Relaxed point defects in C2B7N7 (Cm)

Each is one defect in a periodic cell, named by the atoms that it adds and removes. Nearby atoms may have rearranged, and its site needn't be the most stable one. Unless it was free, the lattice is the bulk crystal's, which may come from another functional.

One B vacancy (B62C18N63, charge +1), loosely relaxed in r2SCAN+rVV10:
143
Lattice="3.8211 0 7.834 -8.8023 0 4.1344 1.9105 -14.9845 3.917" pbc="T T T"
C -0.54 -0.002 1.283
N -0.578 -2.458 1.369
B -0.857 -3.729 2.045
C -0.832 -1.231 1.981
C -1.375 -1.218 3.281
N -1.417 -6.237 3.359
N -1.414 -3.748 3.369
N -5.008 -1.244 3.485
C -1.64 0 3.938
B 1.904 -12.482 3.96
B -1.686 -9.984 4.011
B 1.88 -9.989 3.985
B -1.694 -7.489 4.02
B 1.868 -7.501 3.989
B -1.69 -4.999 4.032
B 1.872 -5.008 4.001
B -1.682 -2.504 4.015
B 1.897 -2.516 4.006
B 1.912 -0.012 3.981
B -5.278 -4.984 4.137
B -5.285 -2.458 4.168
N 1.34 -12.526 5.3
N -2.24 -9.977 5.343
N 1.32 -10.011 5.312
N -2.252 -7.479 5.349
N 1.308 -7.502 5.318
N 1.312 -5.002 5.33
N 1.344 -2.505 5.336
C -2.206 0.001 5.271
N 1.368 -0.005 5.315
N -2.182 -12.464 5.355
N -2.247 -4.972 5.359
N -2.245 -2.457 5.356
N -6.06 -0.074 5.435
N -5.827 -7.506 5.461
N -5.824 -5.012 5.468
N -5.832 -2.534 5.483
C 1.087 -13.756 5.904
B 1.051 -11.257 5.98
B -2.475 -11.227 6.023
B 1.039 -8.752 5.98
B -2.52 -8.732 6.014
B 1.032 -6.251 5.99
B -2.522 -6.232 6.021
B -2.523 -3.728 6.032
B 1.048 -3.748 5.998
C -2.5 -1.23 5.966
B 1.085 -1.247 5.99
B -2.37 -13.718 6.069
B -6.095 -8.755 6.126
B -6.101 -6.259 6.133
B -6.095 -3.773 6.144
B -6.138 -1.284 6.114
C 0.548 -13.765 7.204
N 0.494 -11.236 7.305
N -3.07 -8.74 7.345
N 0.482 -8.743 7.309
N 0.473 -6.241 7.318
N 0.48 -3.733 7.329
C -3.038 -1.217 7.267
N 0.517 -1.243 7.315
N -2.656 -13.657 7.433
N -3.022 -11.24 7.355
N -3.076 -6.24 7.351
N -3.075 -3.748 7.359
N -6.637 -11.237 7.452
N -6.654 -8.749 7.455
N -6.659 -6.255 7.463
N -6.647 -3.765 7.473
N -6.626 -1.273 7.483
B 0.235 -12.48 7.948
B 3.813 -12.502 7.855
B 3.791 -9.997 7.853
B 3.793 -7.495 7.866
B 3.797 -5.003 7.878
B 3.803 -2.507 7.859
B -3.231 -12.517 8.047
B -3.325 -9.995 8.015
B 0.216 -9.984 7.974
B -3.347 -7.494 8.014
B 0.204 -7.491 7.978
B -3.349 -5.001 8.023
B 0.201 -4.986 7.984
B -3.338 -2.505 8.006
B 0.215 -2.474 7.996
N 3.266 -12.494 9.194
N 3.236 -9.988 9.184
N 3.234 -7.483 9.194
N 3.24 -4.973 9.206
N -3.888 -12.509 9.33
N -0.312 -12.524 9.295
N -3.89 -9.995 9.34
N -0.334 -10.006 9.304
N -3.901 -7.487 9.344
N -0.352 -7.493 9.306
N -0.359 -4.981 9.312
N -3.897 -2.458 9.348
N -0.356 -2.465 9.334
C -3.851 -0.002 9.266
N -3.901 -4.975 9.352
B 2.977 -11.239 9.85
C -0.574 -13.752 9.892
B 3.009 -13.737 9.882
B 2.96 -8.737 9.853
B 2.963 -6.235 9.865
B -4.193 -13.773 9.955
B -4.17 -11.256 9.992
B -0.598 -11.253 9.974
B -4.174 -8.744 10.005
B -0.616 -8.746 9.97
B -4.175 -6.238 10.013
B -0.629 -6.237 9.972
B -4.176 -3.73 10.024
B -0.63 -3.723 9.981
C -4.15 -1.232 9.962
B -0.613 -1.174 10.01
C -1.114 -13.762 11.194
N 2.459 -13.73 11.212
N 2.418 -11.232 11.178
N 2.401 -8.734 11.182
N -4.705 -13.762 11.338
N -4.739 -11.25 11.318
N -1.153 -11.233 11.298
N -4.738 -8.743 11.33
N -1.171 -8.74 11.299
N -4.731 -6.242 11.342
N -1.184 -6.236 11.3
N -4.731 -3.751 11.349
N -1.184 -3.723 11.308
C -4.703 -1.22 11.256
C -1.388 -14.981 11.844
B 2.167 -14.973 11.886
B -1.412 -12.479 11.942
B 2.171 -12.479 11.857
C -4.965 -0.001 11.913
B -1.436 -9.983 11.965
B -1.451 -7.489 11.965
N 1.627 -14.964 13.212
N -1.969 -12.528 13.284
N -1.991 -10.012 13.293
C -2.221 -13.757 13.889
B -2.257 -11.258 13.963
C -2.773 -13.766 15.184

One B vacancy (B62C18N63, charge -1), loosely relaxed in r2SCAN+rVV10:
143
Lattice="3.8211 0 7.834 -8.8023 0 4.1344 1.9105 -14.9845 3.917" pbc="T T T"
N -0.602 -2.42 1.389
C -0.867 -1.181 1.993
B -0.873 -3.689 2.068
C -1.416 -1.21 3.306
N -1.419 -6.22 3.392
N -1.426 -3.732 3.395
N -4.934 -1.258 3.463
C 1.873 -14.806 3.914
B 1.883 -10.197 3.927
B 1.885 -7.591 3.94
B 1.893 -5.046 3.95
B -1.703 -2.475 4.041
B 1.915 -2.52 3.968
C -1.691 -0.008 3.967
B 1.925 -0.008 3.982
B -1.663 -9.982 4.055
B -1.687 -7.475 4.055
B -5.251 -5.014 4.099
B -1.696 -4.974 4.061
B -5.227 -2.506 4.115
B -5.215 -0.003 4.13
C 1.308 -14.948 5.249
N 1.263 -12.608 5.327
N 1.323 -10.102 5.264
N 1.331 -7.564 5.27
N 1.339 -5.04 5.281
N 1.369 -2.524 5.302
C -2.248 -0.004 5.31
N 1.38 -0.01 5.315
N -2.19 -12.482 5.393
N -2.227 -9.973 5.384
N -5.816 -7.529 5.427
N -2.247 -7.464 5.386
N -5.81 -5.024 5.43
N -2.254 -4.953 5.394
N -5.787 -2.516 5.445
N -2.266 -2.443 5.389
N -5.778 -0.006 5.457
B 1.032 -11.357 5.95
B 1.063 -8.836 5.918
B 1.064 -6.301 5.934
C 1.012 -13.738 5.95
B -2.515 -8.724 6.048
B 1.079 -3.777 5.951
B 1.111 -1.261 5.976
C -2.529 -1.204 6.003
B -2.454 -13.737 6.061
B -2.485 -11.233 6.051
B -6.091 -8.795 6.091
B -6.088 -6.283 6.092
B -2.526 -6.212 6.055
B -6.073 -3.769 6.1
B -2.537 -3.699 6.068
B -6.048 -1.257 6.118
C 0.47 -13.785 7.262
N -6.622 -11.42 7.327
N 0.484 -11.264 7.298
N 0.508 -8.782 7.26
N 0.506 -6.279 7.266
N 0.52 -3.771 7.282
N 0.558 -1.263 7.308
C -3.075 -1.192 7.31
N -3.032 -13.735 7.383
N -3.055 -11.228 7.377
N -6.649 -8.86 7.415
N -3.078 -8.719 7.377
N -6.645 -6.31 7.421
N -3.085 -6.214 7.386
N -6.63 -3.783 7.43
N -3.092 -3.719 7.398
N -6.601 -1.267 7.45
B 3.812 -12.487 7.893
B 0.229 -10.018 7.94
B 3.799 -9.976 7.893
B 0.235 -7.531 7.925
B 3.789 -7.46 7.897
B 0.237 -5.023 7.937
B 3.785 -4.94 7.903
B 3.777 -2.402 7.889
B -3.327 -12.485 8.043
B 0.202 -12.498 7.958
B -3.349 -9.979 8.038
B -3.358 -7.47 8.045
B -3.369 -2.461 8.049
B 0.264 -2.511 7.959
B 0.294 -0.005 7.982
B -3.362 -4.965 8.057
N 3.267 -12.484 9.226
N 3.251 -9.971 9.226
N 3.235 -7.458 9.228
N 3.229 -4.941 9.232
N -0.35 -12.533 9.292
N -0.325 -10.018 9.272
N -0.324 -7.519 9.259
N -0.322 -5.017 9.269
N -0.292 -2.513 9.29
N -0.267 -0.006 9.311
N -3.872 -12.48 9.375
N -3.906 -9.969 9.368
N -3.916 -7.454 9.375
N -3.919 -4.931 9.386
N -3.929 -2.4 9.389
C -0.607 -13.768 9.893
B 3.021 -13.74 9.901
B -0.606 -11.263 9.945
B 3.002 -11.234 9.897
B -0.597 -8.765 9.931
B 2.973 -8.722 9.891
B -0.599 -6.269 9.93
B 2.959 -6.206 9.895
B -0.584 -3.761 9.943
B -4.148 -13.736 10.037
B -4.176 -11.232 10.029
B -4.187 -8.717 10.033
B -4.19 -6.196 10.043
B -0.544 -1.254 9.97
C -4.19 -1.139 9.994
B -4.199 -3.667 10.058
C -1.148 -13.764 11.189
N 2.472 -13.739 11.234
N 2.443 -11.229 11.226
N 2.414 -8.722 11.222
N -1.152 -11.227 11.258
N -1.153 -8.749 11.258
N -1.159 -6.263 11.263
N -1.146 -3.763 11.274
C -4.735 -1.078 11.296
N -4.7 -13.739 11.369
N -4.724 -11.226 11.363
N -4.739 -8.712 11.365
N -4.744 -6.197 11.373
N -4.75 -3.676 11.381
C -1.43 -14.951 11.864
B -1.426 -12.478 11.887
B 2.204 -12.487 11.901
B -1.428 -9.992 11.923
B -1.435 -7.512 11.931
C -1.999 -14.927 13.219
N -1.98 -12.507 13.195
N -1.984 -10.017 13.236
C -2.27 -13.667 13.873
B -2.264 -11.276 13.898
C -2.818 -13.59 15.18

One B vacancy (B62C18N63, charge -3), loosely relaxed in r2SCAN+rVV10:
143
Lattice="3.8211 0 7.834 -8.8023 0 4.1344 1.9105 -14.9845 3.917" pbc="T T T"
C -0.502 -0.001 1.326
N -0.555 -2.452 1.389
C -0.793 -1.207 2.013
B -0.877 -3.703 2.05
C -1.335 -1.207 3.314
N -1.472 -6.224 3.351
N -1.455 -3.736 3.365
N -4.45 -1.382 3.633
B 1.844 -7.505 3.946
B 1.858 -4.993 3.947
B 1.927 -12.501 3.973
B 1.868 -10.006 3.963
B -1.753 -7.474 4.009
B -1.737 -4.974 4.023
B -1.707 -2.478 4.027
B 1.93 -2.487 3.989
C -1.605 0.001 3.967
B -5.091 -2.476 4.144
C -8.74 0.001 4.113
N 1.355 -12.532 5.305
N -2.32 -9.961 5.329
N 1.296 -10.022 5.286
N -2.315 -7.462 5.335
N 1.277 -7.516 5.274
N 1.297 -5.013 5.281
N 1.37 -2.507 5.327
C -2.182 -0.001 5.309
N -2.223 -12.465 5.364
N -5.864 -7.516 5.421
N -5.855 -5.015 5.423
N -2.273 -4.959 5.36
N -5.802 -2.506 5.441
N -2.201 -2.451 5.39
N -6.133 0.001 5.374
N 1.422 0 5.352
C 1.117 -13.778 5.929
B 1.004 -8.77 5.94
B 1.005 -6.258 5.937
B 1.032 -11.281 5.965
B -2.559 -11.234 6.014
B -2.598 -8.72 5.996
B -2.568 -6.21 6.013
B -2.515 -3.699 6.048
B 1.049 -3.75 5.959
C -2.469 -1.207 5.993
B 1.128 -1.244 6.012
B -6.117 -8.768 6.093
B -6.13 -6.252 6.083
B -6.097 -3.725 6.084
B -6.137 -1.192 6.058
B -2.268 -13.715 6.208
C 0.576 -13.778 7.229
N -3.134 -11.197 7.33
N 0.453 -11.249 7.279
N 0.438 -8.761 7.266
N -3.154 -8.71 7.326
N 0.436 -6.265 7.261
N -3.117 -6.221 7.347
N 0.473 -3.765 7.276
N 0.577 -1.253 7.338
C -3.002 -1.209 7.304
N -6.637 -11.244 7.445
N -6.677 -8.757 7.424
N -6.685 -6.259 7.419
N -6.657 -3.755 7.432
N -3.06 -3.739 7.377
N -6.564 -1.259 7.49
N -2.522 -13.599 7.554
B 0.202 -12.507 7.943
B 3.841 -12.497 7.905
B 0.173 -10.011 7.938
B 3.77 -9.991 7.864
B 0.158 -7.511 7.926
B 3.756 -7.48 7.864
B 0.166 -5.005 7.93
B 3.78 -4.979 7.883
B 3.838 -2.484 7.891
B -3.417 -9.979 7.99
B -3.405 -7.471 8.002
B -3.362 -4.974 8.028
B -3.308 -2.481 8.034
B 0.235 -2.5 7.972
C -3.262 0.001 7.958
B -3.172 -12.508 8.062
B -6.827 0 8.143
B 0.333 0 8.054
N 3.28 -12.478 9.243
N 3.208 -9.972 9.197
N 3.189 -7.468 9.191
N -0.408 -5.025 9.247
N 3.208 -4.962 9.206
N -0.289 -12.534 9.308
N -3.942 -9.97 9.34
N -0.362 -10.025 9.275
N -3.951 -7.468 9.339
N -0.403 -7.523 9.252
N -0.313 -2.52 9.282
C -3.813 -0.002 9.311
N -3.88 -12.479 9.361
N -3.916 -4.963 9.359
N -3.865 -2.45 9.375
N -0.103 0 9.405
C -0.556 -13.779 9.909
B 3.037 -13.74 9.929
B 2.959 -11.235 9.875
B -0.657 -8.774 9.93
B 2.916 -8.727 9.853
B -0.687 -6.265 9.914
B 2.916 -6.215 9.859
B -0.647 -3.752 9.932
B -4.223 -13.791 9.976
B -4.181 -11.26 10.002
B -0.603 -11.286 9.964
B -4.216 -8.733 10
B -4.205 -6.217 10.012
B -4.159 -3.704 10.044
C -4.102 -1.209 9.998
B -0.361 -1.268 10.124
C -1.09 -13.775 11.219
N 2.382 -11.219 11.192
N 2.346 -8.72 11.176
N -1.246 -6.275 11.243
N -1.22 -3.788 11.249
N 2.486 -13.731 11.255
N -4.744 -11.229 11.349
N -1.148 -11.246 11.294
N -1.205 -8.763 11.263
N -4.772 -8.725 11.336
N -4.764 -6.228 11.343
C -4.659 -1.209 11.294
N -4.653 -13.726 11.407
N -4.725 -3.742 11.364
B 2.075 -9.979 11.846
B 2.144 -12.484 11.887
B -1.45 -10.011 11.943
B -1.495 -7.514 11.918
B -1.507 -5.006 11.908
B -1.397 -12.505 11.951
N -1.953 -12.534 13.292
N -2.006 -10.021 13.274
C -2.19 -13.777 13.913
B -2.248 -11.279 13.959
C -2.748 -13.774 15.209

One B vacancy (B62C18N63, charge -2, atomic moments summing to 0.7 μB), loosely relaxed in r2SCAN+rVV10:
143
Lattice="3.8211 0 7.834 -8.8023 0 4.1344 1.9105 -14.9845 3.917" pbc="T T T"
N -0.607 -2.45 1.376
C -0.879 -1.196 1.979
B -0.873 -3.708 2.057
C -1.42 -1.218 3.298
N -1.411 -6.235 3.382
N -1.427 -3.747 3.384
N -4.939 -1.246 3.466
B 1.902 -10.08 3.932
B 1.876 -7.518 3.948
B -1.674 -7.489 4.047
B -1.691 -4.988 4.046
B 1.886 -5.003 3.956
B -1.702 -2.484 4.027
B 1.912 -2.495 3.974
C -1.687 -0.008 3.963
B -1.635 -9.991 4.059
B -5.256 -4.994 4.101
B -5.233 -2.49 4.117
C 1.278 -14.973 5.222
N 1.168 -12.58 5.301
N 1.299 -10.045 5.279
N 1.322 -7.519 5.284
N 1.334 -5.008 5.289
N 1.369 -2.504 5.309
C -2.243 -0.005 5.31
N 1.397 -0.001 5.328
N -2.174 -12.482 5.399
N -2.213 -9.981 5.382
N -5.823 -7.494 5.425
N -2.24 -7.478 5.375
N -5.815 -4.996 5.43
N -2.25 -4.971 5.377
N -5.792 -2.497 5.446
N -2.261 -2.457 5.374
C 0.979 -13.73 5.914
B 0.996 -11.332 5.936
B 1.048 -8.801 5.934
B 1.057 -6.269 5.946
B -2.509 -8.736 6.04
B -2.521 -6.228 6.04
B 1.078 -3.753 5.96
B -2.532 -3.716 6.048
C -2.523 -1.215 5.988
B 1.123 -1.246 5.989
B -2.449 -13.732 6.066
B -2.476 -11.238 6.052
B -6.099 -8.761 6.097
B -6.095 -6.251 6.093
B -6.08 -3.745 6.101
B -6.056 -1.241 6.121
C 0.471 -13.784 7.253
N 0.475 -11.248 7.309
N 0.494 -8.758 7.281
N 0.501 -6.254 7.28
N 0.519 -3.752 7.291
N 0.568 -1.251 7.319
C -3.07 -1.217 7.289
N -3.039 -13.732 7.382
N -6.573 -11.251 7.412
N -3.053 -11.233 7.372
N -6.657 -8.751 7.421
N -3.079 -8.733 7.365
N -6.652 -6.25 7.422
N -3.082 -6.235 7.369
N -6.636 -3.75 7.431
N -3.087 -3.745 7.374
N -6.603 -1.25 7.453
B 3.843 -14.98 7.909
B 3.828 -12.485 7.902
B 3.812 -9.988 7.893
B 0.228 -7.511 7.939
B 3.796 -7.485 7.889
B 0.234 -5.003 7.946
B 3.789 -4.981 7.891
B 3.776 -2.47 7.874
C -3.342 0.001 7.936
B -3.316 -14.978 8.047
B -3.342 -12.484 8.037
B 0.201 -12.494 7.96
B -3.357 -9.99 8.028
B 0.223 -10.006 7.956
B -3.359 -7.489 8.03
B -3.358 -4.989 8.035
B -3.366 -2.49 8.026
B 0.268 -2.495 7.968
N 3.304 -12.484 9.241
N 3.276 -9.98 9.229
N 3.245 -7.474 9.221
N 3.233 -4.964 9.221
N -0.35 -12.533 9.303
N -0.328 -10.013 9.291
N -0.328 -7.504 9.272
N -0.326 -5 9.277
N -0.292 -2.499 9.297
N -3.876 -14.982 9.373
N -3.879 -12.483 9.371
N -3.905 -9.98 9.36
N -3.913 -7.475 9.361
N -3.914 -4.967 9.364
N -3.926 -2.454 9.36
C -0.611 -13.769 9.907
B 3.06 -13.733 9.921
B 3.051 -11.238 9.915
B -0.601 -8.756 9.943
B 2.996 -8.735 9.892
B -0.603 -6.253 9.937
B 2.968 -6.224 9.885
B -0.586 -3.745 9.949
B -4.159 -13.73 10.036
B -0.612 -11.264 9.969
B -4.186 -11.238 10.02
B -4.187 -8.735 10.022
B -4.187 -6.224 10.028
B -4.195 -3.71 10.037
C -4.191 -1.198 9.967
B -0.543 -1.242 9.977
C -1.158 -13.773 11.205
N 2.502 -13.735 11.249
N 2.479 -11.232 11.237
N 2.434 -8.732 11.22
N -1.161 -11.229 11.283
N -1.16 -8.735 11.265
N -1.164 -6.244 11.266
N -1.15 -3.746 11.277
C -4.738 -1.189 11.267
N -4.697 -13.734 11.372
N -4.721 -11.232 11.358
N -4.733 -8.73 11.356
N -4.739 -6.23 11.359
N -4.745 -3.734 11.363
C 5.676 -14.942 11.707
B 2.224 -14.979 11.913
B -1.447 -12.484 11.932
B 2.245 -12.486 11.918
B -1.44 -9.98 11.94
B -1.441 -7.494 11.934
C -2.001 -14.977 13.195
N 1.65 -14.983 13.236
N -2.001 -12.514 13.244
N -1.994 -9.991 13.244
C -2.282 -13.737 13.868
B -2.271 -11.245 13.977
C -2.845 -13.778 15.141

One C vacancy (B63C17N63, charge +2), loosely relaxed in r2SCAN+rVV10:
143
Lattice="3.8211 0 7.834 -8.8023 0 4.1344 1.9105 -14.9845 3.917" pbc="T T T"
N -0.57 -2.417 1.402
C -0.811 -1.217 1.986
B -0.853 -3.713 2.078
C -1.366 -1.137 3.303
N -1.417 -6.212 3.389
N -1.407 -3.707 3.395
N -4.948 -1.254 3.464
B -1.696 -9.973 4.045
B 1.897 -9.995 3.964
B 1.884 -7.507 3.966
B 1.881 -5.01 3.966
B -1.677 -2.468 4.045
B 1.895 -2.506 3.972
C -1.652 -0.01 3.999
B 1.909 -0.002 3.982
B -1.696 -7.471 4.051
B -5.263 -5.009 4.108
B -1.688 -4.974 4.06
B -5.245 -2.505 4.117
B -5.22 -0.002 4.131
C 1.37 -14.969 5.229
N 1.35 -12.552 5.306
N 1.343 -10.035 5.303
N 1.328 -7.525 5.298
N 1.325 -5.016 5.297
N 1.34 -2.507 5.303
N 1.351 -0.001 5.311
N -2.219 -12.481 5.384
N -2.247 -9.975 5.377
N -5.819 -7.515 5.436
N -2.252 -7.467 5.379
N -5.821 -5.011 5.438
N -2.245 -4.956 5.384
N -5.804 -2.505 5.447
N -2.235 -2.434 5.375
N -5.778 -0.001 5.46
C 1.134 -13.754 5.809
B 1.08 -11.261 5.962
B -2.514 -11.228 6.042
B 1.062 -8.768 5.966
B -2.527 -8.722 6.042
B 1.053 -6.268 5.962
B -2.524 -6.221 6.048
B 1.06 -3.762 5.963
B 1.085 -1.254 5.977
C -2.49 -1.228 5.981
B -2.486 -13.736 6.051
B -6.087 -8.762 6.102
B -6.094 -6.262 6.103
B -6.086 -3.758 6.106
B -2.52 -3.722 6.059
B -6.06 -1.252 6.119
N 0.526 -11.331 7.287
N 0.506 -8.791 7.293
N 0.497 -6.275 7.29
N 0.503 -3.763 7.293
N 0.53 -1.255 7.308
C -3.043 -1.21 7.283
N -3.025 -13.733 7.387
N -6.633 -11.241 7.437
N -3.069 -11.229 7.372
N -6.642 -8.759 7.436
N -3.084 -8.725 7.372
N -6.65 -6.261 7.435
N -3.08 -6.225 7.376
N -6.649 -3.758 7.435
N -3.074 -3.738 7.377
N -6.628 -1.253 7.446
B 3.794 -12.481 7.887
B 3.78 -9.974 7.887
B 3.786 -7.474 7.897
B 3.797 -4.981 7.904
B 3.812 -2.481 7.869
C -3.313 -0.007 7.931
B -3.33 -12.482 8.04
B 0.24 -12.501 7.986
B -3.355 -9.976 8.034
B 0.236 -10.028 7.963
B -3.358 -7.477 8.04
B 0.225 -7.524 7.957
B -3.353 -4.988 8.047
B 0.223 -5.018 7.955
B -3.343 -2.496 8.018
B 0.238 -2.509 7.962
B 0.254 -0.003 7.973
B -6.883 -12.487 8.05
C -0.292 -14.963 9.216
N 3.221 -12.48 9.212
N 3.22 -9.972 9.216
N 3.229 -7.463 9.226
N 3.241 -4.946 9.236
N -0.313 -12.573 9.276
N -0.321 -10.041 9.279
N -0.333 -7.525 9.282
N -0.334 -5.015 9.283
N -0.313 -2.508 9.294
C -3.876 0 9.269
N -0.298 -0.002 9.304
N -3.893 -12.48 9.368
N -3.914 -9.974 9.363
N -3.914 -7.468 9.37
N -3.909 -4.957 9.375
N -3.906 -2.441 9.361
C -0.59 -13.776 9.922
B 2.985 -13.736 9.892
B 2.954 -11.226 9.88
B -0.604 -8.768 9.948
B 2.952 -8.719 9.886
B -0.611 -6.266 9.947
B 2.961 -6.214 9.896
B -4.151 -13.735 10.037
B -0.599 -11.268 9.955
B -4.18 -11.227 10.027
B -4.188 -8.722 10.032
B -4.184 -6.218 10.038
B -0.602 -3.761 9.951
B -4.182 -3.713 10.044
B -0.578 -1.254 9.965
C -4.159 -1.215 9.96
C -1.131 -13.77 11.2
N 2.437 -13.733 11.225
N 2.404 -11.227 11.213
N 2.397 -8.72 11.216
N -1.155 -11.252 11.272
N -1.163 -8.762 11.273
N -1.169 -6.261 11.275
N -1.161 -3.758 11.28
C -4.706 -1.202 11.274
N -4.719 -13.733 11.364
N -4.753 -11.228 11.353
N -4.749 -8.722 11.361
N -4.738 -6.22 11.371
N -4.732 -3.727 11.375
B -1.43 -12.485 11.931
B 2.145 -12.482 11.882
B -1.434 -9.998 11.94
B -1.441 -7.507 11.94
N -1.99 -12.531 13.264
N -1.991 -10.022 13.269
C -2.242 -13.766 13.862
B -2.262 -11.262 13.937
C -2.785 -13.766 15.169
C -3.051 -14.97 15.817

One C vacancy (B63C17N63, charge -2), loosely relaxed in r2SCAN+rVV10:
143
Lattice="3.8211 0 7.834 -8.8023 0 4.1344 1.9105 -14.9845 3.917" pbc="T T T"
N -0.634 -2.39 1.411
C -0.896 -1.113 2.03
B -0.905 -3.649 2.075
C -1.439 -1.048 3.334
N -1.447 -6.192 3.393
N -1.458 -3.667 3.4
N -4.907 -1.256 3.475
B 1.895 -9.982 3.945
B 1.873 -7.502 3.947
B 1.872 -5.003 3.948
B 1.905 -2.496 3.97
B -1.724 -2.378 4.041
B -1.674 -9.973 4.057
B -1.705 -7.455 4.052
B -5.254 -5.013 4.089
B -1.722 -4.927 4.053
B -5.212 -2.501 4.119
C 1.313 -14.899 5.249
N 1.356 -12.476 5.186
N 1.332 -10.005 5.257
N 1.309 -7.52 5.275
N 1.31 -5.017 5.278
N 1.349 -2.509 5.302
N 1.385 0 5.326
N -2.18 -12.476 5.401
N -2.22 -9.965 5.391
N -5.808 -7.508 5.413
N -2.259 -7.453 5.385
N -5.816 -5.008 5.421
N -2.277 -4.935 5.384
N -5.772 -2.505 5.449
N -2.286 -2.417 5.381
N -5.734 0.001 5.478
C 1.054 -13.636 5.884
B 1.053 -11.273 5.915
B 1.039 -8.789 5.942
B 1.034 -6.276 5.939
B -2.54 -6.197 6.047
B 1.053 -3.76 5.95
C -2.546 -1.177 6.003
B 1.098 -1.249 5.98
B -2.413 -13.736 6.081
B -2.452 -11.23 6.068
B -6.074 -8.756 6.087
B -2.507 -8.717 6.053
B -6.092 -6.258 6.081
B -6.075 -3.75 6.097
B -2.557 -3.677 6.054
B -6.021 -1.245 6.134
N 0.51 -11.469 7.195
B 0.474 -13.383 7.284
N 0.483 -8.861 7.266
N 0.478 -6.306 7.268
N 0.497 -3.777 7.28
N 0.549 -1.262 7.312
C -3.094 -1.208 7.313
N -2.982 -13.732 7.408
N -6.614 -11.205 7.408
N -3.013 -11.222 7.398
N -6.637 -8.736 7.412
N -3.065 -8.716 7.385
N -6.657 -6.253 7.412
N -3.097 -6.216 7.38
N -6.641 -3.754 7.427
N -3.112 -3.728 7.385
N -6.59 -1.251 7.459
B 3.846 -14.981 7.913
C 0.195 -14.779 7.938
B 3.832 -12.483 7.91
B 0.225 -10.222 7.903
B 3.799 -9.976 7.902
B 0.213 -7.592 7.922
B 3.774 -7.464 7.902
B 0.217 -5.04 7.932
B 3.756 -4.957 7.913
B 3.747 -2.452 7.913
B -6.89 -12.458 8.036
B -3.355 -7.469 8.048
B -3.378 -4.967 8.049
B -3.386 -2.471 8.04
B 0.255 -2.512 7.961
C -3.354 -0.006 7.978
B 0.289 -0.003 7.989
B -3.252 -14.982 8.07
B -3.248 -12.483 8.075
B -3.308 -9.978 8.056
N 3.288 -12.475 9.243
N 3.242 -9.964 9.231
N 3.214 -7.448 9.231
N 3.197 -4.926 9.241
C -0.365 -14.953 9.263
N -0.379 -12.604 9.336
N -0.327 -10.101 9.253
N -0.338 -7.559 9.254
N -0.337 -5.034 9.263
N -0.29 -2.519 9.295
C -3.906 0.001 9.316
N -0.258 -0.005 9.319
N -3.826 -12.476 9.399
N -3.874 -9.967 9.385
N -3.914 -7.46 9.38
N -3.937 -4.95 9.383
N -3.945 -2.441 9.386
B 3.01 -13.733 9.905
B 2.978 -11.229 9.895
B -0.593 -8.836 9.903
B 2.951 -8.712 9.891
B -0.608 -6.295 9.917
B 2.931 -6.187 9.897
B -0.587 -3.77 9.94
C -0.643 -13.741 9.968
B -0.61 -11.362 9.95
B -4.173 -8.72 10.045
B -4.202 -6.206 10.046
B -0.526 -1.253 9.978
C -4.201 -1.197 10.007
B -4.094 -13.733 10.065
B -4.129 -11.23 10.054
B -4.221 -3.692 10.061
N 2.465 -13.733 11.238
N 2.434 -11.22 11.229
N -1.145 -8.773 11.25
N 2.399 -8.708 11.223
C -1.178 -13.781 11.275
N -1.152 -11.255 11.304
N -1.164 -6.27 11.25
N -1.147 -3.764 11.27
C -4.747 -1.184 11.308
N -4.666 -13.73 11.389
N -4.7 -11.222 11.379
N -4.738 -8.714 11.374
N -4.761 -6.209 11.377
N -4.777 -3.716 11.387
C 5.706 -14.941 11.734
B 2.181 -12.484 11.901
B -1.413 -10.011 11.935
B -1.428 -7.523 11.911
B -1.436 -12.492 11.965
N -1.986 -12.524 13.296
N -1.966 -10.004 13.265
C -2.254 -13.762 13.899
B -2.244 -11.251 13.938
C -2.794 -13.755 15.19
